Relaxed structures: P63mc GaN(10-10) on R-3m B6As(01-12)

2 cells of GaN(10-10) on 1 of B6As(01-12), with [0001] along [01-1-1]; the film is strained by +2.5% and −3.7% in the plane and +0.7% along its normal. The learned potential PET-MAD placed the film on the substrate, for up to three pairs of terminations. DFT then relaxed up to 6 Å on each side of the interface, with the rest of the substrate held and the rest of the film rigid, and the same atoms of each slab alone.

The interface (10 As, 60 B, 28 Ga and 28 N atoms), relaxed in r2SCAN+rVV10:
126
Lattice="5.3108 0 0 0 6.13 0 0 0 51.2" pbc="T T F"
B 3.676 3.069 6.83
B 5.069 2.263 6.934
B 5.069 3.874 6.937
As 2.545 6.129 6.994
B 3.617 1.594 7.687
B 3.618 4.538 7.691
B 0.916 3.068 8.011
B 2.628 3.066 8.193
B 5.209 1.631 8.503
B 5.207 4.504 8.506
As 0.968 0.002 8.844
B 3.733 2.108 9.413
B 3.731 4.021 9.416
B 5.227 3.066 9.502
B 1.864 0 10.621
B 3.347 0.954 10.688
B 3.347 5.176 10.689
As 0.895 3.064 11.242
B 1.884 1.383 11.653
B 1.884 4.747 11.653
B 4.444 0 11.906
B 0.883 0 12.148
B 3.443 1.383 12.401
B 3.443 4.747 12.401
As 4.429 3.065 12.823
B 3.48 0 13.439
B 1.979 0.949 13.375
B 1.979 5.18 13.375
B 1.575 2.115 14.638
B 0.074 3.065 14.573
B 1.575 4.014 14.638
As 4.436 0 15.19
B 0.111 1.682 15.611
B 0.111 4.448 15.611
B 2.671 3.065 15.864
B 4.42 3.065 16.107
B 1.67 1.682 16.359
B 1.67 4.448 16.359
As 2.656 0 16.781
B 0.206 2.115 17.333
B 0.206 4.014 17.333
B 1.707 3.065 17.397
B 3.612 0 18.532
B 5.113 0.949 18.596
B 5.113 5.18 18.596
As 2.663 3.065 19.148
B 3.649 1.383 19.57
B 3.649 4.747 19.57
B 0.898 0 19.822
B 2.647 0 20.065
B 5.208 1.383 20.317
B 5.208 4.747 20.317
As 0.883 3.066 20.746
B 3.733 0.94 21.289
B 3.747 5.174 21.282
B 5.245 0.001 21.354
B 1.844 3.069 22.5
B 3.346 4.006 22.533
B 3.327 2.097 22.553
As 0.913 0.017 23.101
B 1.911 4.478 23.526
B 1.863 1.698 23.578
B 4.449 3.057 23.73
B 0.889 3.106 24.006
B 3.487 4.449 24.231
B 3.431 1.668 24.276
As 4.469 6.101 24.684
B 1.992 2.307 25.306
B 3.618 3.034 25.275
B 2.079 4.092 25.264
N 1.673 4.855 26.595
N 1.526 1.925 26.72
Ga 4.837 2.228 26.818
Ga 5.038 5.181 26.887
Ga 2.315 0.393 27.604
N 4.262 0.593 27.782
Ga 2.318 3.466 27.807
N 4.279 3.723 27.944
N 1.625 0.449 29.482
Ga 4.957 0.523 29.59
N 1.624 3.531 29.607
Ga 4.976 3.598 29.692
Ga 2.313 1.981 30.526
Ga 2.32 5.088 30.532
N 4.279 2.035 30.572
N 4.279 5.143 30.592
N 1.633 2.027 32.363
Ga 4.975 2.024 32.374
N 1.633 5.092 32.363
Ga 4.975 5.089 32.374
Ga 2.32 0.494 33.318
N 4.288 0.492 33.328
Ga 2.32 3.559 33.318
N 4.288 3.557 33.328
N 1.633 0.494 35.138
Ga 4.975 0.491 35.149
N 1.633 3.559 35.138
Ga 4.975 3.556 35.149
Ga 2.32 2.026 36.093
N 4.288 2.025 36.104
Ga 2.32 5.091 36.093
N 4.288 5.09 36.104
N 1.633 2.027 37.913
Ga 4.975 2.024 37.924
N 1.633 5.092 37.913
Ga 4.975 5.089 37.924
Ga 2.32 0.494 38.868
N 4.288 0.492 38.879
Ga 2.32 3.559 38.868
N 4.288 3.557 38.879
N 1.624 0.492 40.688
Ga 4.962 0.492 40.709
N 1.624 3.557 40.688
Ga 4.962 3.557 40.709
Ga 2.342 2.025 41.589
Ga 2.342 5.09 41.589
N 4.293 2.024 41.653
N 4.293 5.089 41.653
N 1.611 2.025 43.477
N 1.611 5.09 43.477
Ga 4.961 2.023 43.561
Ga 4.961 5.088 43.561
Ga 2.504 0.493 44.12
Ga 2.504 3.558 44.12
N 4.288 0.49 44.404
N 4.288 3.555 44.404

The strained slab of P63mc GaN(10-10) alone (28 Ga and 28 N atoms), relaxed in r2SCAN+rVV10:
56
Lattice="5.3108 0 0 0 6.13 0 0 0 30.72" pbc="T T F"
N 1.619 2.008 6.58
N 1.619 5.073 6.58
Ga 5.144 2.007 6.852
Ga 5.144 5.072 6.852
Ga 2.292 0.475 7.413
Ga 2.292 3.54 7.413
N 4.254 0.475 7.502
N 4.254 3.54 7.502
N 1.626 0.475 9.329
N 1.626 3.54 9.329
Ga 4.985 0.475 9.386
Ga 4.985 3.54 9.386
Ga 2.295 2.008 10.268
N 4.27 2.007 10.293
Ga 2.295 5.073 10.268
N 4.27 5.072 10.293
N 1.623 2.009 12.102
Ga 4.965 2.006 12.113
N 1.623 5.074 12.102
Ga 4.965 5.071 12.113
Ga 2.309 0.476 13.057
N 4.278 0.475 13.068
Ga 2.309 3.541 13.057
N 4.278 3.54 13.068
N 1.623 0.477 14.877
Ga 4.965 0.474 14.888
N 1.623 3.542 14.877
Ga 4.965 3.539 14.888
Ga 2.309 2.009 15.832
N 4.278 2.007 15.843
Ga 2.309 5.074 15.832
N 4.278 5.072 15.843
N 1.623 2.009 17.652
Ga 4.965 2.006 17.663
N 1.623 5.074 17.652
Ga 4.965 5.071 17.663
Ga 2.309 0.476 18.607
N 4.278 0.475 18.618
Ga 2.309 3.541 18.607
N 4.278 3.54 18.618
N 1.614 0.475 20.427
Ga 4.951 0.474 20.448
N 1.614 3.54 20.427
Ga 4.951 3.539 20.448
Ga 2.332 2.008 21.328
Ga 2.332 5.073 21.328
N 4.283 2.007 21.392
N 4.283 5.072 21.392
N 1.601 2.008 23.216
N 1.601 5.073 23.216
Ga 4.95 2.006 23.3
Ga 4.95 5.071 23.3
Ga 2.494 0.475 23.859
Ga 2.494 3.541 23.859
N 4.278 0.473 24.144
N 4.278 3.538 24.144
